Relaxed point defects in PmCsO2 (P63/mmc)

Each is one defect in a periodic cell, named by the atoms that it adds and removes. Nearby atoms may have rearranged, and its site needn't be the most stable one. Unless it was free, the lattice is the bulk crystal's, which may come from another functional.

O in place of one Pm atom (Cs14O29Pm13, charge -5), relaxed in r2SCAN:
56
Lattice="7.3048 6.3261 0 -1.8262 9.4892 0 0 0 13.7623" pbc="T T T"
Pm 1.781 3.065 0.055
Pm -0.063 6.303 0.124
Pm 1.801 9.448 0.06
Pm 3.698 12.646 0.107
Pm 3.585 6.192 0.265
O 0.045 2.422 1.326
O 3.575 8.424 1.287
O 1.744 11.468 1.309
O 1.716 5.169 1.36
O 0.293 8.217 1.44
O 5.441 11.746 1.365
O 5.031 4.877 1.614
Cs 5.597 7.313 2.969
Cs -0.056 10.406 3.268
Cs 3.664 10.467 3.335
Cs -0.074 4.222 3.39
Cs 5.435 13.711 3.39
Cs 3.487 4.013 3.547
Cs 1.917 7.266 3.485
O 0.018 2.046 5.712
O 5.467 5.167 5.747
O 0.021 8.351 5.702
O 3.677 8.367 5.73
O 1.851 11.504 5.744
O 5.459 11.55 5.748
O 1.836 5.2 5.755
Pm 1.843 3.094 6.855
Pm 3.679 6.25 6.891
Pm 0.015 6.262 6.884
Pm 1.831 9.419 6.859
Pm 5.49 9.408 6.87
Pm 3.67 12.581 6.93
Pm 5.48 15.742 6.856
O 0.025 10.431 7.936
O 0.037 4.16 7.958
O 3.632 4.151 8.022
O 1.826 7.291 7.99
O 5.5 7.308 7.952
O 3.662 10.472 7.988
O 5.503 13.651 7.999
Cs 0.51 2.239 10.2
Cs 3.29 8.618 10.281
Cs 5.634 11.46 10.38
Cs 1.931 5.374 10.52
Cs 2.178 11.883 10.532
Cs -0.17 8.443 10.658
Cs 5.585 5.833 10.901
O 5.568 8.838 11.199
O 0.415 10.714 12.384
O 5.447 13.309 12.512
O 0.201 4.279 12.611
O 1.761 7.318 12.643
O 3.667 4.286 12.651
O 3.608 10.545 12.763
O 5.419 7.032 13.248
Pm 5.535 9.229 13.404

O in place of one Pm atom (Cs14O29Pm13, charge -2, atomic moments summing to 0.9 μB), loosely relaxed in r2SCAN:
56
Lattice="7.3048 6.3261 0 -1.8262 9.4892 0 0 0 13.7623" pbc="T T T"
Pm 1.75 3.171 0.032
Pm 0.035 6.397 0.101
Pm 3.543 12.661 0.077
O 1.811 5.338 1.143
O 3.717 8.482 1.212
O 1.816 11.615 1.23
O 5.43 11.727 1.188
O -0.005 2.558 1.369
O 5.13 5.132 1.399
O 0.401 8.283 1.42
Cs 5.563 7.429 3.273
Cs -0.02 10.549 3.302
Cs 5.488 13.814 3.266
Cs 3.672 10.569 3.414
Cs 3.585 4.201 3.487
Cs -0.012 4.36 3.457
Cs 1.959 7.385 3.459
O 0.02 2.124 5.746
O 5.477 5.292 5.739
O 0.002 8.448 5.74
O 3.673 8.457 5.743
O 1.825 11.61 5.738
O 5.469 11.621 5.733
O 1.837 5.278 5.773
Pm 0.003 0.018 6.887
Pm 1.828 3.176 6.924
Pm 0.007 6.345 6.876
Pm 3.664 6.34 6.908
Pm 1.829 9.512 6.884
Pm 5.49 9.487 6.87
Pm 3.658 12.675 6.879
O 0.011 4.228 8.042
O 1.812 7.396 8.036
O 5.485 7.399 8.046
O 3.666 10.559 8.01
O 5.483 13.713 8.047
O 3.668 4.251 8.054
O 0.014 10.544 8.053
Cs 5.512 11.453 10.195
Cs 3.53 8.496 10.343
Cs 1.813 5.292 10.407
Cs -0.036 8.488 10.413
Cs 1.915 11.702 10.362
Cs 5.503 5.363 10.474
Cs 0.013 2.04 10.585
O 5.449 13.212 12.209
O 5.107 7.653 12.41
O 0.332 10.78 12.431
O 0.031 4.216 12.567
O 3.708 4.318 12.583
O 1.728 7.42 12.572
O 3.63 10.615 12.644
O 5.444 14.336 13.088
Pm 3.69 6.402 13.749
Pm 1.752 9.53 13.754
Pm 5.479 9.514 13.759

O in place of one Pm atom (Cs14O29Pm13, charge -4, atomic moments summing to 0.9 μB), relaxed in r2SCAN:
56
Lattice="7.3048 6.3261 0 -1.8262 9.4892 0 0 0 13.7623" pbc="T T T"
Pm 1.719 3.05 0.023
Pm -0.112 6.336 0.111
Pm 1.76 9.448 0.074
Pm 3.637 12.655 0.094
Pm 3.507 6.196 0.245
O -0.072 2.365 1.289
O 1.703 5.174 1.318
O 3.659 8.396 1.301
O 1.715 11.503 1.303
O 5.386 11.66 1.324
O 5.077 5.036 1.495
O 0.293 8.233 1.48
Cs 5.547 7.313 3.225
Cs -0.072 10.435 3.28
Cs -0.051 4.218 3.391
Cs 3.645 10.477 3.378
Cs 5.444 13.707 3.364
Cs 3.546 4.053 3.513
Cs 1.904 7.278 3.515
O 0.057 2.052 5.722
O 0.06 8.35 5.711
O 3.73 8.361 5.737
O 1.895 11.527 5.746
O 5.508 11.55 5.748
O 1.891 5.207 5.762
O 5.51 5.187 5.753
Pm 1.893 3.107 6.847
Pm 0.058 6.266 6.903
Pm 3.722 6.261 6.925
Pm -1.773 9.413 6.857
Pm 1.886 9.421 6.879
Pm 5.534 9.418 6.881
Pm 3.72 12.587 6.934
O 0.08 10.434 7.938
O 0.074 4.167 7.981
O 3.687 4.156 8.044
O 1.87 7.31 8.019
O 5.562 7.318 7.995
O 3.709 10.474 8.008
O 5.548 13.651 8.023
Cs 0.565 2.21 10.113
Cs 3.412 8.528 10.38
Cs 5.624 11.402 10.433
Cs 2.157 11.785 10.509
Cs 1.94 5.361 10.555
Cs -0.111 8.428 10.618
Cs 5.618 5.598 10.703
O 5.785 8.694 11.426
O 0.385 10.688 12.414
O 5.385 13.323 12.498
O 0.135 4.324 12.648
O 4.776 7.295 12.612
O 3.623 4.238 12.664
O 1.622 7.362 12.652
O 3.592 10.542 12.749
Pm 5.447 9.325 13.6

Cs in place of one O atom (Cs15O27Pm14, charge +1), loosely relaxed in r2SCAN:
56
Lattice="7.3048 6.3261 0 -1.8262 9.4892 0 0 0 13.7623" pbc="T T T"
Pm 0.07 6.199 0.028
Pm 1.697 9.495 0.034
Pm 3.657 12.651 0.039
Pm 3.72 6.439 0.057
O 1.893 5.157 1.082
O 5.591 5.297 1.081
O -0.129 8.42 1.068
O 3.627 8.532 1.086
O 5.471 11.477 1.073
O 1.829 11.657 1.085
Cs -0.007 2.142 1.456
Cs 3.621 4.097 3.406
Cs 3.74 10.466 3.396
Cs 5.463 13.719 3.403
Cs 1.809 7.316 3.457
Cs 0.147 10.398 3.747
Cs 5.32 7.225 3.759
Cs -0.009 4.345 3.873
O -0.001 2.133 5.768
O 1.829 5.292 5.785
O 5.466 5.272 5.785
O 0.006 8.431 5.785
O 3.638 8.436 5.78
O 1.825 11.602 5.783
O 5.48 11.613 5.792
Pm -0.002 0.012 6.936
Pm 3.636 6.319 6.939
Pm 1.847 9.491 6.931
Pm 3.647 12.659 6.883
Pm 1.83 3.168 6.96
Pm -0.002 6.353 6.952
Pm 5.473 9.493 6.957
O 0.007 4.235 8.1
O 3.65 4.236 8.099
O 1.83 7.399 8.12
O 5.473 7.4 8.094
O 3.645 10.545 8.094
O -0.008 10.552 8.091
O 5.485 13.735 8.091
Cs 5.48 5.293 10.229
Cs 1.848 11.626 10.228
Cs 5.466 11.625 10.233
Cs 0.001 2.145 10.319
Cs 1.815 5.33 10.307
Cs 3.614 8.435 10.288
Cs 0.036 8.466 10.271
O 3.831 4.359 12.496
O 3.457 10.638 12.475
O 5.523 13.487 12.476
O 0.02 4.174 12.603
O 1.837 7.387 12.663
O 5.559 7.455 12.688
O -0.11 10.596 12.676
Pm 2.136 3.321 13.422
Pm 5.17 9.657 13.411
Pm 5.481 15.45 13.391

Cs in place of one O atom (Cs15O27Pm14, charge +3), loosely relaxed in r2SCAN:
56
Lattice="7.3048 6.3261 0 -1.8262 9.4892 0 0 0 13.7623" pbc="T T T"
Pm 0.072 6.183 0.052
Pm 3.74 6.459 0.059
Pm 1.669 9.499 0.052
Pm 3.652 12.655 0.069
O 1.917 5.146 1.08
O 5.614 5.313 1.092
O -0.155 8.419 1.077
O 3.71 8.577 1.082
O 5.444 11.463 1.089
O 1.722 11.698 1.087
Cs 0 2.107 1.395
Cs 3.611 4.172 3.405
Cs 3.72 10.533 3.412
Cs 5.46 13.772 3.408
Cs 1.825 7.379 3.478
Cs -0.006 4.397 3.867
Cs 5.329 7.285 3.869
Cs 0.155 10.459 3.866
O 0.001 2.109 5.707
O 1.833 5.29 5.762
O 5.47 5.274 5.77
O 0.015 8.423 5.766
O 3.632 8.43 5.763
O 1.826 11.588 5.769
O 5.486 11.603 5.768
Pm 3.632 6.31 6.946
Pm -0.001 6.351 6.945
Pm 3.652 12.652 6.86
Pm 1.834 3.171 6.964
Pm 1.854 9.48 6.952
Pm 5.473 9.493 6.961
Pm 5.478 15.809 6.962
O 0.007 4.211 8.081
O 3.647 4.222 8.083
O 1.828 7.379 8.129
O 5.481 7.391 8.082
O -0.009 10.543 8.079
O 3.656 10.535 8.083
O 5.49 13.711 8.079
Cs 5.484 5.251 10.203
Cs 1.841 11.601 10.203
Cs 5.461 11.61 10.205
Cs 0.005 2.103 10.302
Cs 1.809 5.303 10.268
Cs 0.04 8.437 10.268
Cs 3.624 8.407 10.27
O 3.88 4.39 12.496
O 3.391 10.657 12.497
O 5.514 13.426 12.495
O 0.02 4.094 12.7
O 1.827 7.38 12.713
O 5.575 7.463 12.704
O -0.114 10.583 12.693
Pm 2.168 3.355 13.351
Pm 5.139 9.691 13.356
Pm 5.476 15.424 13.351

Cs in place of one O atom (Cs15O27Pm14, charge -1, atomic moments summing to 0.9 μB), loosely relaxed in r2SCAN:
56
Lattice="7.3048 6.3261 0 -1.8262 9.4892 0 0 0 13.7623" pbc="T T T"
O 1.874 5.245 1.064
O 5.462 5.209 1.07
O 0.001 8.374 1.088
O 3.603 8.459 1.103
O 1.896 11.613 1.06
O 5.452 11.619 1.054
Cs 0.031 2.187 1.704
Cs 3.592 4.036 3.336
Cs 1.849 7.332 3.341
Cs 3.778 10.49 3.33
Cs 5.416 13.793 3.34
Cs 5.263 7.159 3.69
Cs 0.218 10.319 3.711
Cs -0.055 4.522 3.81
O -0.013 2.119 5.798
O 1.82 5.292 5.811
O 5.465 5.268 5.812
O -0.002 8.417 5.813
O 3.633 8.432 5.788
O 1.827 11.593 5.802
O 5.47 11.615 5.828
Pm 1.819 3.161 6.93
Pm 3.631 6.312 6.943
Pm 7.302 6.333 6.936
Pm 1.844 9.485 6.941
Pm 5.468 9.484 6.941
Pm 3.642 12.656 6.895
Pm -0.014 6.361 6.981
O -0.006 4.22 8.09
O 3.64 4.222 8.09
O 1.828 7.391 8.107
O 5.474 7.386 8.087
O -0.003 10.548 8.085
O 3.645 10.539 8.091
O 5.47 13.726 8.099
Cs 1.819 5.305 10.326
Cs 5.478 5.291 10.298
Cs 3.644 8.437 10.329
Cs 0.011 8.452 10.337
Cs 1.84 11.614 10.273
Cs 5.485 11.622 10.301
Cs -0.005 2.142 10.381
O 0.016 4.252 12.509
O 3.699 4.273 12.468
O 5.464 7.395 12.545
O 0.014 10.547 12.544
O 3.615 10.562 12.467
O 5.509 13.692 12.509
O 1.844 7.391 12.563
Pm 2.024 3.253 13.537
Pm 5.302 9.586 13.577
Pm 5.484 15.642 13.615
Pm 0.049 6.266 13.732
Pm 1.762 9.483 13.742
Pm 3.665 12.659 13.7
Pm 3.692 6.396 13.754

Cs in place of one O atom (Cs15O27Pm14, charge -3), loosely relaxed in r2SCAN:
56
Lattice="7.3048 6.3261 0 -1.8262 9.4892 0 0 0 13.7623" pbc="T T T"
O 5.419 5.192 1.089
O 1.878 5.322 1.085
O 0.051 8.37 1.113
O 3.605 8.448 1.123
O 1.919 11.605 1.08
O 5.438 11.703 1.088
Cs 0.039 2.164 1.748
Cs 3.576 4.022 3.316
Cs 1.856 7.341 3.292
Cs 3.793 10.507 3.288
Cs 5.409 13.825 3.296
Cs 5.253 7.151 3.617
Cs 0.251 10.283 3.635
Cs -0.091 4.593 3.673
O -0.023 2.097 5.829
O 1.823 5.284 5.81
O 5.457 5.259 5.817
O -0.008 8.412 5.826
O 3.629 8.429 5.801
O 1.825 11.586 5.814
O 5.458 11.605 5.832
Pm 1.806 3.153 6.912
Pm 3.63 6.308 6.948
Pm 7.291 6.327 6.938
Pm 1.836 9.481 6.949
Pm 5.47 9.474 6.932
Pm 3.638 12.65 6.908
Pm -0.017 6.34 6.962
O -0.008 4.215 8.085
O 3.631 4.219 8.08
O 1.818 7.377 8.097
O 5.467 7.376 8.09
O -0.006 10.54 8.08
O 3.642 10.534 8.083
O 5.47 13.708 8.09
Cs 1.832 11.624 10.325
Cs 5.489 11.594 10.348
Cs 1.831 5.299 10.363
Cs 5.495 5.281 10.352
Cs -0.005 8.442 10.391
Cs 3.65 8.453 10.383
Cs -0.002 2.118 10.466
O 5.406 7.35 12.432
O 0.103 10.525 12.438
O 0.027 4.286 12.483
O 3.666 4.262 12.471
O 1.843 7.402 12.529
O 3.646 10.551 12.468
O 5.514 13.696 12.489
Pm 1.95 3.221 13.607
Pm 0.032 6.308 13.732
Pm 3.699 6.383 13.736
Pm 1.786 9.502 13.726
Pm 5.385 9.556 13.659
Pm 3.675 12.672 13.673
Pm 5.488 15.754 13.68

Cs in place of one O atom (Cs15O27Pm14, charge +2, atomic moments summing to 0.3 μB), loosely relaxed in r2SCAN:
56
Lattice="7.3048 6.3261 0 -1.8262 9.4892 0 0 0 13.7623" pbc="T T T"
Pm 0.072 6.193 0.035
Pm 3.733 6.453 0.046
Pm 1.684 9.498 0.036
Pm 3.656 12.654 0.057
O 1.911 5.162 1.074
O 5.606 5.311 1.065
O -0.138 8.42 1.058
O 3.68 8.561 1.07
O 5.456 11.473 1.071
O 1.764 11.685 1.071
Cs -0.008 2.102 1.44
Cs 3.609 4.124 3.435
Cs 3.729 10.498 3.432
Cs 5.454 13.767 3.423
Cs 1.817 7.341 3.512
Cs 5.314 7.233 3.836
Cs 0.17 10.418 3.835
Cs -0.005 4.341 3.888
O -0.006 2.129 5.77
O 1.818 5.29 5.782
O 5.466 5.275 5.787
O 0.01 8.43 5.785
O 3.645 8.437 5.787
O 1.828 11.603 5.79
O 5.488 11.608 5.785
Pm 3.629 6.311 6.941
Pm -1.824 9.489 6.942
Pm 1.854 9.486 6.934
Pm 3.653 12.659 6.868
Pm 1.83 3.167 6.96
Pm -0.008 6.361 6.952
Pm 5.471 9.496 6.967
O 0.009 4.233 8.093
O 3.65 4.228 8.094
O 1.828 7.392 8.125
O 5.477 7.391 8.083
O -0.006 10.548 8.084
O 3.646 10.553 8.094
O 5.48 13.725 8.09
Cs 5.463 5.277 10.193
Cs 0.034 8.45 10.235
Cs 3.634 8.411 10.247
Cs 1.842 11.599 10.201
Cs 5.478 11.62 10.196
Cs -0.005 2.124 10.281
Cs 1.811 5.312 10.254
O 3.854 4.372 12.497
O 3.427 10.65 12.486
O 5.515 13.451 12.481
O 0.02 4.127 12.664
O 1.832 7.385 12.686
O 5.574 7.461 12.697
O -0.108 10.595 12.687
Pm 2.149 3.35 13.386
Pm 5.157 9.678 13.379
Pm 5.486 15.433 13.36

Cs in place of one O atom (Cs15O27Pm14, charge -2, atomic moments summing to 0.4 μB), loosely relaxed in r2SCAN:
56
Lattice="7.3048 6.3261 0 -1.8262 9.4892 0 0 0 13.7623" pbc="T T T"
O 5.434 5.208 1.065
O 1.868 5.282 1.084
O 0.043 8.39 1.094
O 3.619 8.45 1.114
O 1.9 11.609 1.066
O 5.436 11.658 1.076
Cs 0.027 2.187 1.732
Cs 3.575 4.026 3.324
Cs 1.865 7.34 3.313
Cs 3.78 10.478 3.32
Cs 5.4 13.806 3.306
Cs 5.266 7.123 3.645
Cs 0.226 10.293 3.671
Cs -0.06 4.57 3.751
O -0.017 2.107 5.821
O 1.822 5.286 5.809
O 5.461 5.261 5.818
O -0.004 8.412 5.818
O 3.632 8.431 5.792
O 1.825 11.592 5.803
O 5.464 11.608 5.826
Pm 1.815 3.155 6.926
Pm 3.63 6.31 6.944
Pm 7.299 6.328 6.939
Pm 1.839 9.482 6.944
Pm 5.469 9.479 6.938
Pm 3.64 12.651 6.901
Pm -0.017 6.353 6.975
O -0.007 4.217 8.092
O 3.637 4.219 8.088
O 1.823 7.386 8.1
O 5.47 7.38 8.091
O -0.002 10.543 8.088
O 3.642 10.537 8.085
O 5.47 13.715 8.096
Cs 1.829 5.307 10.342
Cs 5.494 5.291 10.335
Cs 1.841 11.614 10.306
Cs 5.483 11.604 10.321
Cs 0 2.124 10.433
Cs -0.008 8.443 10.379
Cs 3.648 8.447 10.353
O 0.02 4.302 12.476
O 3.675 4.26 12.464
O 1.838 7.397 12.542
O 5.408 7.37 12.491
O 0.087 10.528 12.488
O 3.652 10.56 12.458
O 5.507 13.705 12.509
Pm 1.965 3.236 13.557
Pm 5.366 9.567 13.609
Pm 0.033 6.297 13.739
Pm 3.68 6.383 13.734
Pm 1.79 9.492 13.73
Pm 3.666 12.664 13.685
Pm 5.484 15.713 13.674

Cs in place of one Pm atom (Cs15O28Pm13, charge -2), loosely relaxed in r2SCAN:
56
Lattice="7.3048 6.3261 0 -1.8262 9.4892 0 0 0 13.7623" pbc="T T T"
Pm 1.841 3.171 0
Pm 0.004 6.32 0.001
Pm 3.64 6.335 0.002
O 1.827 5.273 1.12
O 3.73 8.447 1.211
O 1.796 11.529 1.215
O 5.437 11.659 1.213
O 0.03 2.518 1.337
O 5.115 5.091 1.342
O 0.342 8.216 1.344
Cs 3.581 4.155 3.418
Cs -0.021 4.313 3.422
Cs 1.923 7.347 3.419
Cs 5.514 7.389 3.363
Cs -0.014 10.518 3.368
Cs 3.662 10.544 3.402
Cs 5.456 13.726 3.359
O 0.007 2.107 5.716
O 5.481 5.286 5.717
O -0.012 8.428 5.715
O 3.669 8.44 5.721
O 1.822 11.581 5.719
O 5.467 11.614 5.725
O 1.828 5.271 5.763
Pm 0.004 0.005 6.879
Pm 1.829 3.155 6.878
Pm 0.001 6.33 6.883
Pm 3.657 6.33 6.881
Pm 1.818 9.487 6.868
Pm 5.482 9.487 6.874
Pm 3.649 12.66 6.871
O 0.015 4.203 8.029
O 3.658 4.236 8.031
O 1.813 7.381 8.033
O 5.488 7.388 8.033
O 0.005 10.536 8.039
O 3.65 10.545 7.986
O 5.47 13.711 8.031
Cs 1.823 5.272 10.347
Cs 3.575 8.473 10.331
Cs 5.499 11.5 10.328
Cs 1.906 11.667 10.334
Cs 0.009 2.077 10.393
Cs 5.506 5.32 10.384
Cs -0.05 8.429 10.39
O 5.141 7.605 12.416
O 0.367 10.726 12.409
O 5.452 13.3 12.416
O 0.05 4.162 12.541
O 3.693 4.292 12.54
O 1.755 7.376 12.539
O 3.654 10.545 12.632
Cs -1.823 9.49 13.759
Pm 1.838 9.487 13.756
Pm 5.479 9.507 13.753
Pm 3.641 12.644 13.757

Cs in place of one Pm atom (Cs15O28Pm13, charge -1, atomic moments summing to 0.8 μB), loosely relaxed in r2SCAN:
56
Lattice="7.3048 6.3261 0 -1.8262 9.4892 0 0 0 13.7623" pbc="T T T"
Pm 1.854 3.185 -0.001
Pm 3.62 6.339 0.001
O 1.827 5.275 1.123
O 3.716 8.447 1.19
O 1.801 11.54 1.189
O 5.444 11.649 1.188
O 0.026 2.49 1.342
O 5.141 5.101 1.345
O 0.312 8.232 1.344
Cs 5.503 7.389 3.402
Cs -0.014 10.529 3.405
Cs 3.661 10.543 3.428
Cs 5.459 13.727 3.398
Cs 3.584 4.167 3.458
Cs -0.012 4.296 3.461
Cs 1.913 7.354 3.455
O 0.007 2.11 5.717
O 5.48 5.279 5.719
O -0.005 8.426 5.716
O 3.666 8.436 5.72
O 1.82 11.586 5.712
O 5.47 11.616 5.717
O 1.824 5.275 5.754
Pm 0.005 0.004 6.877
Pm 1.832 3.16 6.878
Pm -0.002 6.327 6.887
Pm 3.655 6.325 6.881
Pm 1.821 9.495 6.868
Pm 5.483 9.493 6.869
Pm 3.648 12.653 6.872
O 0.013 4.201 8.035
O 3.661 4.232 8.038
O 1.814 7.385 8.034
O 5.485 7.39 8.031
O 0.005 10.541 8.039
O 3.653 10.541 7.999
O 5.47 13.709 8.032
Cs 1.821 5.279 10.324
Cs 5.502 5.303 10.347
Cs 3.583 8.464 10.296
Cs 5.494 11.52 10.291
Cs 1.905 11.656 10.296
Cs 0.008 2.082 10.353
Cs -0.036 8.426 10.351
O 5.169 7.586 12.412
O 0.342 10.719 12.406
O 5.455 13.329 12.412
O 0.041 4.169 12.563
O 3.682 4.281 12.565
O 1.767 7.377 12.561
O 3.655 10.544 12.63
Cs 0.002 0.003 13.756
Pm 0.009 6.297 13.754
Pm 1.859 9.482 13.755
Pm 5.475 9.523 13.759
Pm 3.629 12.633 13.756

Pm in place of one O atom (Cs14O27Pm15, charge +1, atomic moments summing to 1.4 μB), relaxed in r2SCAN:
56
Lattice="7.3048 6.3261 0 -1.8262 9.4892 0 0 0 13.7623" pbc="T T T"
Pm 0.064 6.247 0.003
Pm 3.69 6.421 0.02
Pm 1.737 9.47 0.012
O 5.474 5.208 1.075
O 1.894 5.311 1.11
O -0.021 8.364 1.098
O 3.577 8.483 1.12
O 1.898 11.618 1.088
O 5.438 11.651 1.072
Pm 0.008 2.064 1.6
Cs 3.618 4.151 3.395
Cs 1.806 7.365 3.439
Cs 3.734 10.529 3.374
Cs 5.458 13.774 3.382
Cs 0 4.288 3.725
Cs 5.362 7.33 3.704
Cs 0.135 10.486 3.692
O 5.462 5.285 5.75
O -0.001 2.114 5.784
O 1.814 5.279 5.76
O 0.007 8.446 5.76
O 3.651 8.426 5.765
O 1.819 11.593 5.761
O 5.494 11.602 5.757
Pm 1.825 3.167 6.949
Pm -0.003 6.345 6.922
Pm 3.636 6.315 6.922
Pm 7.301 6.328 6.931
Pm 1.845 9.483 6.918
Pm 5.478 9.491 6.949
Pm 3.651 12.655 6.865
O -0.001 4.23 8.088
O 3.66 4.21 8.082
O 1.825 7.387 8.089
O 5.469 7.378 8.087
O 0.005 10.543 8.083
O 3.653 10.556 8.076
O 5.472 13.713 8.075
Cs 5.463 5.272 10.239
Cs 1.813 5.288 10.306
Cs 0.022 8.45 10.273
Cs 3.647 8.425 10.304
Cs 1.829 11.58 10.26
Cs 5.482 11.606 10.265
Cs 0.007 2.107 10.391
O 3.662 4.255 12.525
O 3.627 10.538 12.517
O 5.5 13.66 12.489
O 0.014 4.204 12.605
O 1.839 7.393 12.586
O 5.534 7.426 12.675
O -0.07 10.577 12.682
Pm 2.024 3.291 13.62
Pm 5.288 9.619 13.625
Pm 5.476 15.541 13.581
Pm 3.642 12.642 13.731

Pm in place of one O atom (Cs14O27Pm15, charge +3, atomic moments summing to 1.1 μB), loosely relaxed in r2SCAN:
56
Lattice="7.3048 6.3261 0 -1.8262 9.4892 0 0 0 13.7623" pbc="T T T"
Pm 1.994 3.174 0.009
Pm 5.341 9.501 0.015
Pm -0.008 6.503 0.054
O 0.002 2.021 0.863
O 1.76 5.285 1.024
O 5.466 5.342 1.139
O 3.664 8.494 1.124
O 5.521 11.627 1.055
O 1.841 11.663 1.125
O 0.042 8.489 1.223
Pm 7.292 6.337 1.785
Cs 0.049 4.215 3.384
Cs 3.7 4.366 3.44
Cs 3.646 10.631 3.372
Cs 1.76 7.445 3.472
Cs 5.256 7.595 3.815
Cs 0.227 10.74 3.816
Cs 5.496 13.5 3.839
O -0.001 2.206 5.683
O 5.47 5.344 5.697
O 1.821 5.355 5.685
O 0.013 8.513 5.705
O 3.622 8.532 5.739
O 5.479 11.646 5.746
O 1.855 11.696 5.74
Pm 0 0.082 6.852
Pm 1.828 3.277 6.872
Pm 0.025 6.393 6.895
Pm 3.632 6.4 6.893
Pm 1.847 9.572 6.916
Pm 5.467 9.594 6.888
Pm 3.637 12.72 6.912
O 0.011 4.305 8.044
O 3.64 4.311 8.036
O 1.822 7.446 8.041
O 5.482 7.452 8.009
O -0.012 10.635 8.007
O 3.662 10.63 8.047
O 5.49 13.8 8.019
Cs 0.005 2.253 9.99
Cs 5.408 5.33 10.076
Cs 0.067 8.482 10.102
Cs 1.849 5.372 10.287
Cs 3.634 8.543 10.277
Cs 1.834 11.681 10.276
Cs 5.445 11.711 10.25
O 5.297 7.523 12.41
O 0.147 10.667 12.432
O 5.5 13.768 12.507
O 3.682 4.274 12.608
O 1.782 7.457 12.629
O 3.652 10.602 12.619
Pm -0.029 0.208 12.654
Pm 3.588 6.378 13.701
Pm 1.857 9.56 13.699
Pm 3.697 12.712 13.695

Pm in place of one O atom (Cs14O27Pm15, charge +5), relaxed in r2SCAN:
56
Lattice="7.3048 6.3261 0 -1.8262 9.4892 0 0 0 13.7623" pbc="T T T"
Pm 0.138 6.128 0.11
Pm 3.754 6.529 0.108
Pm 1.603 9.474 0.161
Pm 3.658 12.668 0.342
Pm -0.103 2.12 0.587
O 2.082 5.164 1.03
O -0.212 8.242 1.033
O 3.667 8.713 0.998
O 5.705 5.379 1.138
O 5.437 11.362 1.108
O 1.71 11.749 1.182
Cs 3.637 4.223 3.54
Cs 3.677 10.522 3.522
Cs 5.497 13.726 3.535
Cs 1.834 7.381 3.586
Cs 0 4.245 3.681
Cs 5.462 7.361 3.697
Cs 0.032 10.541 3.677
O 0.004 2.109 5.684
O 1.81 5.277 5.706
O 5.478 5.304 5.709
O 0.015 8.447 5.703
O 3.658 8.416 5.705
O 1.805 11.581 5.704
O 5.51 11.588 5.703
Pm 3.655 12.653 6.819
Pm 1.831 3.164 6.895
Pm 0.001 6.33 6.877
Pm 3.654 6.322 6.883
Pm -1.821 9.487 6.898
Pm 1.834 9.492 6.874
Pm 5.48 9.489 6.891
O 3.67 4.225 8.04
O 3.645 10.552 8.036
O 5.482 13.691 8.042
O 0.017 4.212 8.062
O 1.829 7.382 8.111
O 5.481 7.397 8.064
O -0.008 10.533 8.063
Cs 5.494 5.259 10.121
Cs 1.834 11.625 10.102
Cs 5.459 11.599 10.089
Cs 0.003 2.111 10.186
Cs 1.826 5.291 10.181
Cs 0.027 8.426 10.172
Cs 3.634 8.422 10.159
O 4.12 4.55 12.598
O 3.069 10.802 12.593
O 5.561 13.123 12.569
O 1.832 7.398 12.789
O 0.078 3.83 13.029
O 5.76 7.634 12.969
O -0.373 10.678 13.145
Pm 4.891 9.89 13.267
Pm 5.456 15.133 13.336
Pm 2.434 3.439 13.373

Pm in place of one O atom (Cs14O27Pm15, charge -1), loosely relaxed in r2SCAN:
56
Lattice="7.3048 6.3261 0 -1.8262 9.4892 0 0 0 13.7623" pbc="T T T"
O 5.417 5.195 1.104
O 1.857 5.34 1.117
O 0.054 8.377 1.122
O 3.586 8.426 1.127
O 1.925 11.585 1.109
O 5.445 11.691 1.102
Pm -0.002 2.117 1.646
Cs 3.748 10.506 3.334
Cs 3.607 4.116 3.359
Cs 1.83 7.375 3.39
Cs 5.444 13.78 3.352
Cs 5.348 7.275 3.533
Cs 0.146 10.456 3.525
Cs -0.008 4.371 3.557
O 1.82 5.281 5.748
O 5.467 5.278 5.743
O 0.008 8.441 5.748
O 3.649 8.43 5.748
O 1.827 11.594 5.748
O 5.486 11.609 5.744
O 0 2.114 5.754
Pm 0 0.009 6.898
Pm 1.824 3.163 6.9
Pm -0.004 6.341 6.902
Pm 3.643 6.319 6.9
Pm 1.839 9.488 6.897
Pm 5.482 9.489 6.897
Pm 3.652 12.653 6.862
O 3.661 10.553 8.048
O 5.472 13.715 8.049
O -0.003 4.227 8.058
O 3.656 4.214 8.051
O 1.827 7.384 8.058
O 5.476 7.379 8.056
O 0.008 10.547 8.057
Cs 1.831 5.274 10.328
Cs 5.479 5.282 10.307
Cs -0.005 8.439 10.33
Cs 3.653 8.443 10.327
Cs 1.831 11.597 10.301
Cs 5.488 11.603 10.302
Cs 0.002 2.112 10.41
O 3.596 4.189 12.546
O 0.007 4.276 12.499
O 1.832 7.388 12.53
O 5.419 7.35 12.479
O 0.068 10.517 12.488
O 3.72 10.513 12.537
O 5.487 13.778 12.551
Pm 1.903 3.201 13.712
Pm 0.031 6.304 13.733
Pm 3.667 6.37 13.736
Pm 1.791 9.479 13.726
Pm 5.418 9.533 13.716
Pm 3.66 12.658 13.712
Pm 5.478 15.759 13.723
